Relaxed crystal structures

CaPdCuGe2 (I-4m2), relaxed in PBEsol:
{"group": "I-4m2", "cell": {"a": 4.189, "c": 10.109}, "sites": [["Ca", "2a", 0, 0, 0], ["Pd", "2c", 0, 0.5, 0.25], ["Cu", "2d", 0, 0.5, 0.75], ["Ge", "4e", 0, 0, 0.3771]]}

CaRhPdGe2 (I-4m2), relaxed in r2SCAN:
{"group": "I-4m2", "cell": {"a": 4.178, "c": 10.411}, "sites": [["Ca", "2a", 0, 0, 0], ["Pd", "2c", 0, 0.5, 0.25], ["Rh", "2d", 0, 0.5, 0.75], ["Ge", "4e", 0, 0, 0.3773]]}

Cu2PdGe (Pmmn), relaxed in r2SCAN:
{"group": "Pmmn", "origin": 1, "cell": {"a": 5.176, "b": 4.202, "c": 4.857}, "sites": [["Ge", "2a", 0, 0, 0.6949], ["Pd", "2b", 0, 0.5, 0.3731], ["Cu", "4f", 0.2526, 0, 0.1409]]}

MgPdCuGe (F-43m), relaxed in r2SCAN:
{"group": "F-43m", "cell": {"a": 6.165}, "sites": [["Ge", "4a", 0, 0, 0], ["Mg", "4b", 0.5, 0.5, 0.5], ["Pd", "4c", 0.25, 0.25, 0.25], ["Cu", "4d", 0.75, 0.75, 0.75]]}

CaPd2Ge2 (I4/mmm), relaxed in PBEsol:
{"group": "I4/mmm", "cell": {"a": 4.282, "c": 10.044}, "sites": [["Ca", "2a", 0, 0, 0], ["Pd", "4d", 0, 0.5, 0.25], ["Ge", "4e", 0, 0, 0.3759]]}

Pd2AlGe (Fm-3m), relaxed in r2SCAN:
{"group": "Fm-3m", "cell": {"a": 6.179}, "sites": [["Ge", "4a", 0, 0, 0], ["Al", "4b", 0.5, 0.5, 0.5], ["Pd", "8c", 0.25, 0.25, 0.25]]}

CaPdPtGe2 (I-4m2), relaxed in r2SCAN:
{"group": "I-4m2", "cell": {"a": 4.323, "c": 10.074}, "sites": [["Ca", "2a", 0, 0, 0], ["Pd", "2c", 0, 0.5, 0.25], ["Pt", "2d", 0, 0.5, 0.75], ["Ge", "4e", 0, 0, 0.3748]]}
